Relaxed structures from a DFT study of AlMe2(OiPr) adsorbed on hydroxylated rutile SnO2(110), with 4.7 terminal OH and 4.7 bridging OH per nm²

They can include metastable forms and reference structures, such as a clean host or a free molecule. Learned potentials proposed many of the starting structures, and made any amorphous part.

A slab (AlC5H37O109Sn48), relaxed in r2SCAN+rVV10 with the first 90 atoms held:
200
Lattice="11.7086 0 0 4.0184 10.9974 0 0 0 39" pbc="T T F"
H 0.828 0.143 5.003
H 3.453 1.976 5.006
H 6.062 3.806 5
H 8.692 5.643 5.003
H 11.317 7.475 5.007
H 13.927 9.304 5.001
O 2.922 1.295 5.444
O 5.537 3.125 5.444
O 8.164 4.962 5.444
O 10.786 6.794 5.445
O 13.402 8.622 5.445
O 4.319 10.459 5.444
H 6.565 1.755 5.693
H 9.187 3.588 5.692
H 11.807 5.422 5.694
H 2.718 7.256 5.695
H 5.341 9.089 5.694
H 7.963 10.921 5.693
O 7.095 1.01 6.107
O 9.716 2.843 6.107
O 12.337 4.676 6.109
O 3.249 6.51 6.108
O 5.871 8.343 6.108
O 8.492 10.176 6.108
O 9.669 0.12 7.24
O 12.29 1.953 7.241
O 3.202 3.786 7.242
O 5.824 5.619 7.24
O 8.445 7.452 7.241
O 11.066 9.284 7.242
Sn 2.659 1.777 7.392
Sn 5.279 3.61 7.392
Sn 7.901 5.443 7.391
Sn 10.522 7.275 7.392
Sn 13.143 9.109 7.392
Sn 4.056 10.942 7.392
Sn 8.5 1.793 7.465
Sn 11.122 3.626 7.466
Sn 2.034 5.459 7.466
Sn 4.655 7.292 7.465
Sn 7.277 9.125 7.465
Sn 9.898 10.958 7.466
O 4.719 1.633 7.638
O 7.339 3.466 7.635
O 9.961 5.299 7.638
O 12.582 7.132 7.638
O 3.494 8.965 7.635
O 6.116 10.798 7.637
O 7.262 0.776 8.745
O 9.883 2.609 8.745
O 12.504 4.442 8.746
O 3.417 6.274 8.745
O 6.038 8.107 8.745
O 8.659 9.94 8.746
O 11.658 0.071 9.449
O 2.571 1.904 9.449
O 5.192 3.738 9.449
O 7.813 5.571 9.449
O 10.434 7.403 9.45
O 13.056 9.236 9.45
Sn 1.314 0.911 10.747
O 5.114 1.058 10.712
Sn 3.936 2.744 10.747
O 7.735 2.891 10.712
Sn 6.556 4.577 10.747
O 10.356 4.724 10.713
Sn 9.178 6.41 10.747
O 12.977 6.557 10.713
Sn 11.799 8.243 10.747
O 3.89 8.39 10.713
Sn 14.42 10.076 10.748
O 6.511 10.223 10.714
Sn 7.173 0.904 10.802
Sn 9.794 2.737 10.802
Sn 12.415 4.57 10.802
Sn 3.328 6.403 10.802
Sn 5.949 8.236 10.802
Sn 8.57 10.069 10.803
O 9.226 0.759 10.857
O 11.847 2.592 10.857
O 2.76 4.425 10.857
O 5.381 6.258 10.858
O 8.002 8.091 10.858
O 10.623 9.924 10.857
O 2.657 1.782 12.054
O 5.278 3.615 12.054
O 7.899 5.448 12.054
O 10.52 7.28 12.055
O 13.141 9.114 12.055
O 4.054 10.947 12.054
O 7.129 0.97 12.845
O 9.753 2.803 12.85
O 12.361 4.641 12.847
O 3.278 6.477 12.847
O 5.895 8.308 12.845
O 8.525 10.133 12.844
O 9.645 0.165 14.046
O 3.176 3.83 14.038
O 5.798 5.665 14.04
Sn 5.849 0.013 14.147
Sn 11.698 0.019 14.102
Sn 8.469 1.844 14.147
Sn 2.614 1.855 14.111
O 12.267 1.998 14.065
Sn 5.23 3.683 14.1
Sn 7.846 5.512 14.107
Sn 13.71 5.51 14.15
Sn 10.47 7.347 14.096
O 8.413 7.491 14.057
Sn 7.239 9.175 14.141
Sn 13.095 9.183 14.1
O 11.04 9.329 14.051
O 4.671 1.692 14.174
O 7.292 3.526 14.18
Sn 11.085 3.678 14.162
O 9.905 5.36 14.186
O 12.53 7.198 14.19
Sn 4.622 7.343 14.157
O 3.445 9.031 14.188
O 6.066 10.866 14.194
O 12.453 4.519 15.446
O 3.366 6.349 15.449
O 8.597 10.024 15.434
O 7.211 0.866 15.453
O 9.815 2.682 15.463
O 5.984 8.198 15.452
O 5.162 3.785 16.137
O 10.38 7.462 16.146
O 11.613 0.144 16.163
O 2.567 1.972 16.178
O 7.752 5.597 16.172
O 13.013 9.32 16.154
O 10.304 4.784 17.231
O 5.087 1.108 17.311
O 12.933 6.623 17.255
O 3.833 8.454 17.271
O 6.475 10.289 17.301
Sn 1.297 0.97 17.43
O 7.687 2.912 17.416
Sn 9.138 6.447 17.423
Sn 11.771 8.28 17.416
Sn 14.393 10.124 17.444
Sn 7.129 0.948 17.509
Sn 3.941 2.815 17.491
Sn 9.757 2.809 17.521
Sn 6.493 4.607 17.477
Sn 12.364 4.647 17.5
Sn 3.285 6.466 17.508
Sn 5.894 8.313 17.512
Sn 8.527 10.123 17.473
O 11.832 2.632 17.639
O 2.715 4.472 17.647
O 5.357 6.324 17.645
O 10.598 9.939 17.574
O 9.2 0.799 17.717
O 7.974 8.127 17.654
O 2.682 1.749 18.819
O 5.271 3.648 18.767
O 7.932 5.425 18.809
O 10.547 7.24 18.78
O 13.162 9.075 18.793
O 4.094 10.917 18.797
H 3.198 1.022 19.246
H 8.462 4.692 19.234
H 11.084 6.491 19.187
H 13.691 8.328 19.202
H 4.624 10.172 19.211
O 12.077 5.124 19.447
O 9.645 3.406 19.455
O 3.005 6.951 19.459
O 5.62 8.769 19.468
O 8.389 10.595 19.451
H 5.928 0.332 19.642
O 6.765 0.863 19.568
H 11.458 4.471 19.816
H 2.45 6.28 19.881
H 5.033 8.11 19.866
H 5.945 3.418 19.976
H 8.007 9.881 19.979
H 9.428 2.706 20.086
H 5.829 5.892 20.526
O 6.579 3.304 20.827
H 9.618 0.902 20.858
H 4.428 4.912 20.979
Al 7.108 1.56 21.207
C 5.359 5.344 21.345
H 8.104 5.402 21.561
C 9.012 1.337 21.663
C 6.295 4.283 21.878
H 9.562 2.197 22.058
H 5.124 6.05 22.143
H 4.756 1.057 22.166
C 5.786 0.82 22.45
C 7.609 4.855 22.365
H 9.033 0.588 22.463
H 9.876 10.725 22.497
H 5.803 3.73 22.686
H 8.278 4.072 22.721
H 7.426 5.546 23.19
H 5.925 1.176 23.476

A slab (AlC5H37O109Sn48), relaxed in r2SCAN+rVV10 with the first 90 atoms held:
200
Lattice="11.7086 0 0 4.0184 10.9974 0 0 0 39" pbc="T T F"
H 0.828 0.143 5.003
H 3.453 1.976 5.006
H 6.062 3.806 5
H 8.692 5.643 5.003
H 11.317 7.475 5.007
H 13.927 9.304 5.001
O 2.922 1.295 5.444
O 5.537 3.125 5.444
O 8.164 4.962 5.444
O 10.786 6.794 5.445
O 13.402 8.622 5.445
O 4.319 10.459 5.444
H 6.565 1.755 5.693
H 9.187 3.588 5.692
H 11.807 5.422 5.694
H 2.718 7.256 5.695
H 5.341 9.089 5.694
H 7.963 10.921 5.693
O 7.095 1.01 6.107
O 9.716 2.843 6.107
O 12.337 4.676 6.109
O 3.249 6.51 6.108
O 5.871 8.343 6.108
O 8.492 10.176 6.108
O 9.669 0.12 7.24
O 12.29 1.953 7.241
O 3.202 3.786 7.242
O 5.824 5.619 7.24
O 8.445 7.452 7.241
O 11.066 9.284 7.242
Sn 2.659 1.777 7.392
Sn 5.279 3.61 7.392
Sn 7.901 5.443 7.391
Sn 10.522 7.275 7.392
Sn 13.143 9.109 7.392
Sn 4.056 10.942 7.392
Sn 8.5 1.793 7.465
Sn 11.122 3.626 7.466
Sn 2.034 5.459 7.466
Sn 4.655 7.292 7.465
Sn 7.277 9.125 7.465
Sn 9.898 10.958 7.466
O 4.719 1.633 7.638
O 7.339 3.466 7.635
O 9.961 5.299 7.638
O 12.582 7.132 7.638
O 3.494 8.965 7.635
O 6.116 10.798 7.637
O 7.262 0.776 8.745
O 9.883 2.609 8.745
O 12.504 4.442 8.746
O 3.417 6.274 8.745
O 6.038 8.107 8.745
O 8.659 9.94 8.746
O 11.658 0.071 9.449
O 2.571 1.904 9.449
O 5.192 3.738 9.449
O 7.813 5.571 9.449
O 10.434 7.403 9.45
O 13.056 9.236 9.45
Sn 1.314 0.911 10.747
O 5.114 1.058 10.712
Sn 3.936 2.744 10.747
O 7.735 2.891 10.712
Sn 6.556 4.577 10.747
O 10.356 4.724 10.713
Sn 9.178 6.41 10.747
O 12.977 6.557 10.713
Sn 11.799 8.243 10.747
O 3.89 8.39 10.713
Sn 14.42 10.076 10.748
O 6.511 10.223 10.714
Sn 7.173 0.904 10.802
Sn 9.794 2.737 10.802
Sn 12.415 4.57 10.802
Sn 3.328 6.403 10.802
Sn 5.949 8.236 10.802
Sn 8.57 10.069 10.803
O 9.226 0.759 10.857
O 11.847 2.592 10.857
O 2.76 4.425 10.857
O 5.381 6.258 10.858
O 8.002 8.091 10.858
O 10.623 9.924 10.857
O 2.657 1.782 12.054
O 5.278 3.615 12.054
O 7.899 5.448 12.054
O 10.52 7.28 12.055
O 13.141 9.114 12.055
O 4.054 10.947 12.054
O 7.129 0.97 12.846
O 12.362 4.64 12.847
O 3.278 6.477 12.847
O 5.896 8.308 12.845
O 8.526 10.133 12.845
O 9.753 2.803 12.85
O 9.645 0.165 14.047
O 3.175 3.83 14.038
O 5.798 5.665 14.04
Sn 5.85 0.014 14.149
Sn 11.698 0.019 14.102
Sn 8.469 1.844 14.148
Sn 2.614 1.855 14.11
O 12.266 1.999 14.065
Sn 5.23 3.683 14.098
Sn 7.846 5.512 14.106
Sn 13.71 5.51 14.15
Sn 10.47 7.347 14.097
O 8.414 7.492 14.057
Sn 7.239 9.176 14.142
Sn 13.095 9.183 14.101
O 11.04 9.329 14.052
O 4.67 1.692 14.174
O 7.292 3.527 14.18
Sn 11.085 3.679 14.162
O 9.905 5.361 14.185
O 12.53 7.198 14.191
Sn 4.622 7.343 14.158
O 3.445 9.031 14.188
O 6.065 10.866 14.193
O 12.451 4.521 15.446
O 3.365 6.35 15.449
O 8.597 10.026 15.436
O 7.211 0.867 15.456
O 9.813 2.683 15.464
O 5.983 8.201 15.451
O 5.163 3.783 16.134
O 10.381 7.461 16.147
O 11.613 0.143 16.163
O 2.566 1.97 16.176
O 7.755 5.597 16.171
O 13.013 9.321 16.156
O 10.303 4.784 17.232
O 5.088 1.111 17.317
O 12.935 6.624 17.26
O 3.833 8.453 17.272
O 6.475 10.29 17.301
Sn 1.296 0.97 17.432
O 7.684 2.913 17.421
Sn 9.139 6.448 17.425
Sn 11.772 8.279 17.418
Sn 14.393 10.123 17.445
Sn 7.131 0.947 17.514
Sn 3.938 2.815 17.483
Sn 9.756 2.81 17.523
Sn 6.494 4.61 17.47
Sn 12.363 4.648 17.5
Sn 3.288 6.464 17.509
Sn 5.895 8.314 17.511
Sn 8.527 10.124 17.475
O 11.832 2.632 17.638
O 2.712 4.47 17.64
O 5.36 6.326 17.634
O 10.599 9.939 17.577
O 9.201 0.799 17.718
O 7.975 8.128 17.652
O 2.682 1.751 18.817
O 5.254 3.668 18.76
O 7.932 5.423 18.808
O 10.548 7.239 18.782
O 13.164 9.073 18.795
O 4.095 10.916 18.798
H 3.199 1.024 19.246
H 8.463 4.691 19.231
H 11.084 6.49 19.188
H 13.691 8.329 19.208
H 4.624 10.17 19.212
O 12.076 5.12 19.448
O 9.647 3.404 19.457
O 3.03 6.938 19.464
O 5.62 8.765 19.467
O 8.388 10.592 19.453
O 6.774 0.862 19.576
H 5.943 0.323 19.652
H 11.457 4.466 19.814
H 5.947 3.361 19.901
H 2.487 6.261 19.893
H 5.033 8.102 19.86
H 8.003 9.879 19.977
H 9.421 2.705 20.085
O 6.576 3.287 20.77
H 9.632 0.941 20.918
H 6.39 5.312 20.915
Al 7.101 1.568 21.223
H 4.19 4.26 21.388
C 6.323 4.46 21.598
C 9.004 1.383 21.702
H 4.753 0.952 22.124
H 9.522 2.267 22.084
C 4.929 4.379 22.183
H 8.399 4.607 22.164
C 5.786 0.779 22.442
H 9.03 0.654 22.521
H 9.937 10.692 22.517
C 7.417 4.558 22.636
H 4.7 5.298 22.726
H 4.845 3.536 22.871
H 7.276 5.458 23.235
H 7.393 3.698 23.312
H 5.875 1.168 23.462

A slab (AlC5H37O109Sn48), relaxed in r2SCAN+rVV10 with the first 90 atoms held:
200
Lattice="11.7086 0 0 4.0184 10.9974 0 0 0 39" pbc="T T F"
H 0.828 0.143 5.003
H 3.453 1.976 5.006
H 6.062 3.806 5
H 8.692 5.643 5.003
H 11.317 7.475 5.007
H 13.927 9.304 5.001
O 2.922 1.295 5.444
O 5.537 3.125 5.444
O 8.164 4.962 5.444
O 10.786 6.794 5.445
O 13.402 8.622 5.445
O 4.319 10.459 5.444
H 6.565 1.755 5.693
H 9.187 3.588 5.692
H 11.807 5.422 5.694
H 2.718 7.256 5.695
H 5.341 9.089 5.694
H 7.963 10.921 5.693
O 7.095 1.01 6.107
O 9.716 2.843 6.107
O 12.337 4.676 6.109
O 3.249 6.51 6.108
O 5.871 8.343 6.108
O 8.492 10.176 6.108
O 9.669 0.12 7.24
O 12.29 1.953 7.241
O 3.202 3.786 7.242
O 5.824 5.619 7.24
O 8.445 7.452 7.241
O 11.066 9.284 7.242
Sn 2.659 1.777 7.392
Sn 5.279 3.61 7.392
Sn 7.901 5.443 7.391
Sn 10.522 7.275 7.392
Sn 13.143 9.109 7.392
Sn 4.056 10.942 7.392
Sn 8.5 1.793 7.465
Sn 11.122 3.626 7.466
Sn 2.034 5.459 7.466
Sn 4.655 7.292 7.465
Sn 7.277 9.125 7.465
Sn 9.898 10.958 7.466
O 4.719 1.633 7.638
O 7.339 3.466 7.635
O 9.961 5.299 7.638
O 12.582 7.132 7.638
O 3.494 8.965 7.635
O 6.116 10.798 7.637
O 7.262 0.776 8.745
O 9.883 2.609 8.745
O 12.504 4.442 8.746
O 3.417 6.274 8.745
O 6.038 8.107 8.745
O 8.659 9.94 8.746
O 11.658 0.071 9.449
O 2.571 1.904 9.449
O 5.192 3.738 9.449
O 7.813 5.571 9.449
O 10.434 7.403 9.45
O 13.056 9.236 9.45
Sn 1.314 0.911 10.747
O 5.114 1.058 10.712
Sn 3.936 2.744 10.747
O 7.735 2.891 10.712
Sn 6.556 4.577 10.747
O 10.356 4.724 10.713
Sn 9.178 6.41 10.747
O 12.977 6.557 10.713
Sn 11.799 8.243 10.747
O 3.89 8.39 10.713
Sn 14.42 10.076 10.748
O 6.511 10.223 10.714
Sn 7.173 0.904 10.802
Sn 9.794 2.737 10.802
Sn 12.415 4.57 10.802
Sn 3.328 6.403 10.802
Sn 5.949 8.236 10.802
Sn 8.57 10.069 10.803
O 9.226 0.759 10.857
O 11.847 2.592 10.857
O 2.76 4.425 10.857
O 5.381 6.258 10.858
O 8.002 8.091 10.858
O 10.623 9.924 10.857
O 2.657 1.782 12.054
O 5.278 3.615 12.054
O 7.899 5.448 12.054
O 10.52 7.28 12.055
O 13.141 9.114 12.055
O 4.054 10.947 12.054
O 7.123 0.971 12.845
O 9.749 2.806 12.844
O 12.373 4.635 12.849
O 5.901 8.299 12.849
O 8.521 10.136 12.847
O 3.283 6.468 12.85
Sn 11.693 0.015 14.105
O 9.64 0.158 14.053
Sn 2.61 1.849 14.096
Sn 8.466 1.843 14.146
O 12.263 1.995 14.062
Sn 5.231 3.68 14.097
O 3.177 3.829 14.051
Sn 7.853 5.517 14.096
O 5.797 5.661 14.055
Sn 10.477 7.35 14.107
O 8.423 7.498 14.06
Sn 13.095 9.176 14.106
O 11.041 9.328 14.052
Sn 5.843 0.009 14.154
O 4.667 1.694 14.176
O 7.29 3.53 14.18
Sn 11.091 3.682 14.154
O 9.912 5.366 14.181
Sn 13.714 5.511 14.158
O 12.533 7.193 14.182
Sn 4.62 7.34 14.161
O 3.445 9.026 14.186
Sn 7.24 9.175 14.151
O 6.061 10.86 14.187
O 7.208 0.849 15.446
O 9.831 2.683 15.434
O 12.447 4.543 15.457
O 3.344 6.378 15.469
O 5.975 8.197 15.454
O 8.592 10.024 15.453
O 2.538 1.952 16.148
O 5.147 3.787 16.145
O 7.78 5.638 16.146
O 11.61 0.103 16.168
O 10.428 7.467 16.172
O 13.026 9.263 16.165
O 7.69 2.951 17.247
O 10.304 4.779 17.238
O 5.064 1.118 17.275
O 6.443 10.264 17.313
Sn 1.283 0.956 17.415
Sn 3.905 2.789 17.435
Sn 6.534 4.613 17.411
Sn 9.163 6.453 17.422
O 12.956 6.622 17.41
O 3.85 8.45 17.382
Sn 7.126 0.971 17.5
Sn 9.748 2.805 17.485
Sn 12.37 4.63 17.517
Sn 3.295 6.45 17.541
Sn 5.911 8.282 17.509
Sn 11.781 8.301 17.487
Sn 8.516 10.141 17.51
Sn 14.367 10.11 17.46
O 9.201 0.812 17.623
O 11.819 2.618 17.607
O 2.73 4.447 17.618
O 5.375 6.276 17.572
O 7.997 8.126 17.654
O 10.579 9.966 17.652
O 2.678 1.741 18.786
O 5.316 3.58 18.783
O 7.927 5.418 18.788
O 10.542 7.23 18.818
O 13.099 9.196 18.809
O 4.04 10.989 18.794
H 3.213 0.999 19.199
H 5.848 2.837 19.197
H 8.456 4.673 19.2
H 11.063 6.489 19.24
O 6.905 1.496 19.441
O 9.493 3.28 19.443
H 4.452 10.37 19.421
O 11.999 4.948 19.462
O 5.717 8.471 19.517
O 8.25 10.628 19.46
O 3.294 6.596 19.556
H 11.364 4.272 19.749
H 4.027 7.192 19.79
H 6.455 0.799 19.94
H 8.941 2.606 19.865
H 7.69 9.968 19.89
H 6.336 7.888 19.969
H 13.818 6.943 20.335
Al 13.031 9.22 20.623
O 13.016 7.374 20.849
H 10.47 9.738 20.781
H 3.899 9.339 21.126
H 14.863 10.931 21.333
C 11.365 9.914 21.387
C 14.697 9.856 21.45
H 1.81 4.853 21.543
H 11.076 5.566 21.616
H 11.447 10.991 21.566
H 10.678 7.249 22.007
C 12.777 6.767 22.159
C 13.7 5.583 22.334
H 3.039 5.884 22.296
C 11.312 6.403 22.273
H 11.172 9.469 22.369
H 14.623 9.68 22.53
H 13.019 7.539 22.9
H 13.51 5.114 23.301
H 11.086 6.114 23.301

A slab (AlC5H37O109Sn48), relaxed in r2SCAN+rVV10 with the first 90 atoms held:
200
Lattice="11.7086 0 0 4.0184 10.9974 0 0 0 39" pbc="T T F"
H 0.828 0.143 5.003
H 3.453 1.976 5.006
H 6.062 3.806 5
H 8.692 5.643 5.003
H 11.317 7.475 5.007
H 13.927 9.304 5.001
O 2.922 1.295 5.444
O 5.537 3.125 5.444
O 8.164 4.962 5.444
O 10.786 6.794 5.445
O 13.402 8.622 5.445
O 4.319 10.459 5.444
H 6.565 1.755 5.693
H 9.187 3.588 5.692
H 11.807 5.422 5.694
H 2.718 7.256 5.695
H 5.341 9.089 5.694
H 7.963 10.921 5.693
O 7.095 1.01 6.107
O 9.716 2.843 6.107
O 12.337 4.676 6.109
O 3.249 6.51 6.108
O 5.871 8.343 6.108
O 8.492 10.176 6.108
O 9.669 0.12 7.24
O 12.29 1.953 7.241
O 3.202 3.786 7.242
O 5.824 5.619 7.24
O 8.445 7.452 7.241
O 11.066 9.284 7.242
Sn 2.659 1.777 7.392
Sn 5.279 3.61 7.392
Sn 7.901 5.443 7.391
Sn 10.522 7.275 7.392
Sn 13.143 9.109 7.392
Sn 4.056 10.942 7.392
Sn 8.5 1.793 7.465
Sn 11.122 3.626 7.466
Sn 2.034 5.459 7.466
Sn 4.655 7.292 7.465
Sn 7.277 9.125 7.465
Sn 9.898 10.958 7.466
O 4.719 1.633 7.638
O 7.339 3.466 7.635
O 9.961 5.299 7.638
O 12.582 7.132 7.638
O 3.494 8.965 7.635
O 6.116 10.798 7.637
O 7.262 0.776 8.745
O 9.883 2.609 8.745
O 12.504 4.442 8.746
O 3.417 6.274 8.745
O 6.038 8.107 8.745
O 8.659 9.94 8.746
O 11.658 0.071 9.449
O 2.571 1.904 9.449
O 5.192 3.738 9.449
O 7.813 5.571 9.449
O 10.434 7.403 9.45
O 13.056 9.236 9.45
Sn 1.314 0.911 10.747
O 5.114 1.058 10.712
Sn 3.936 2.744 10.747
O 7.735 2.891 10.712
Sn 6.556 4.577 10.747
O 10.356 4.724 10.713
Sn 9.178 6.41 10.747
O 12.977 6.557 10.713
Sn 11.799 8.243 10.747
O 3.89 8.39 10.713
Sn 14.42 10.076 10.748
O 6.511 10.223 10.714
Sn 7.173 0.904 10.802
Sn 9.794 2.737 10.802
Sn 12.415 4.57 10.802
Sn 3.328 6.403 10.802
Sn 5.949 8.236 10.802
Sn 8.57 10.069 10.803
O 9.226 0.759 10.857
O 11.847 2.592 10.857
O 2.76 4.425 10.857
O 5.381 6.258 10.858
O 8.002 8.091 10.858
O 10.623 9.924 10.857
O 2.657 1.782 12.054
O 5.278 3.615 12.054
O 7.899 5.448 12.054
O 10.52 7.28 12.055
O 13.141 9.114 12.055
O 4.054 10.947 12.054
O 7.126 0.971 12.848
O 9.747 2.803 12.848
O 12.366 4.639 12.845
O 3.28 6.475 12.847
O 5.901 8.307 12.847
O 8.525 10.135 12.848
O 9.643 0.165 14.046
O 3.18 3.833 14.048
O 5.797 5.661 14.048
Sn 11.697 0.018 14.099
Sn 2.611 1.855 14.104
O 12.263 1.997 14.057
Sn 5.232 3.682 14.104
Sn 7.847 5.514 14.104
Sn 10.471 7.349 14.095
O 8.415 7.494 14.057
Sn 13.095 9.183 14.1
O 11.041 9.33 14.052
Sn 5.849 0.014 14.156
O 4.67 1.697 14.182
Sn 8.466 1.843 14.152
O 7.29 3.528 14.187
Sn 11.084 3.678 14.153
O 9.905 5.362 14.184
Sn 13.71 5.512 14.152
O 12.531 7.197 14.183
Sn 4.624 7.344 14.154
O 3.445 9.029 14.186
Sn 7.242 9.179 14.153
O 6.065 10.866 14.187
O 12.449 4.516 15.44
O 8.6 10.034 15.449
O 7.206 0.868 15.461
O 9.813 2.694 15.457
O 3.368 6.353 15.451
O 5.982 8.191 15.451
O 10.387 7.46 16.143
O 11.613 0.135 16.155
O 2.553 1.973 16.161
O 5.168 3.784 16.162
O 7.757 5.608 16.167
O 13.016 9.311 16.153
O 12.923 6.617 17.236
O 5.088 1.131 17.337
O 10.304 4.78 17.256
O 3.844 8.453 17.294
O 6.47 10.288 17.261
Sn 1.291 0.961 17.419
O 7.675 2.929 17.403
Sn 9.145 6.453 17.42
Sn 11.77 8.282 17.419
Sn 14.393 10.12 17.443
Sn 7.136 0.95 17.525
Sn 3.919 2.808 17.467
Sn 9.755 2.805 17.512
Sn 6.507 4.62 17.47
Sn 12.364 4.643 17.493
Sn 3.278 6.472 17.508
Sn 5.904 8.313 17.512
Sn 8.523 10.138 17.501
O 11.832 2.631 17.633
O 2.716 4.467 17.635
O 7.982 8.126 17.637
O 10.591 9.94 17.596
O 9.216 0.802 17.661
O 5.358 6.322 17.658
O 2.682 1.733 18.788
O 5.225 3.703 18.804
O 7.947 5.413 18.799
O 10.55 7.238 18.782
O 13.165 9.069 18.789
O 4.092 10.916 18.794
H 3.209 1.004 19.215
H 8.47 4.682 19.23
H 11.081 6.493 19.193
H 13.688 8.312 19.197
H 4.621 10.181 19.22
O 12.108 5.12 19.447
O 9.609 3.319 19.469
O 2.932 6.91 19.451
O 5.72 8.839 19.458
O 8.304 10.576 19.468
O 6.978 0.955 19.559
H 6.258 0.338 19.778
H 2.333 6.245 19.824
H 11.551 4.444 19.863
H 7.742 9.901 19.878
H 9.233 2.609 20.002
H 5.386 8.112 20.002
H 6.747 2.07 20.377
Al 5.125 4 20.595
H 6.454 6.248 20.591
H 2.582 3.743 20.932
O 6.562 2.89 21.026
H 4.768 6.457 21.124
C 5.644 5.802 21.173
H 3.341 2.212 21.314
C 3.474 3.294 21.383
H 8.809 1.665 21.943
H 6.615 0.433 22.237
H 8.873 3.43 22.186
H 5.972 5.799 22.219
C 6.907 2.563 22.4
H 3.445 3.554 22.449
C 8.414 2.502 22.528
H 5.149 1.336 22.671
C 6.227 1.274 22.817
H 6.521 3.397 22.994
H 8.699 2.338 23.568
H 6.424 1.074 23.871
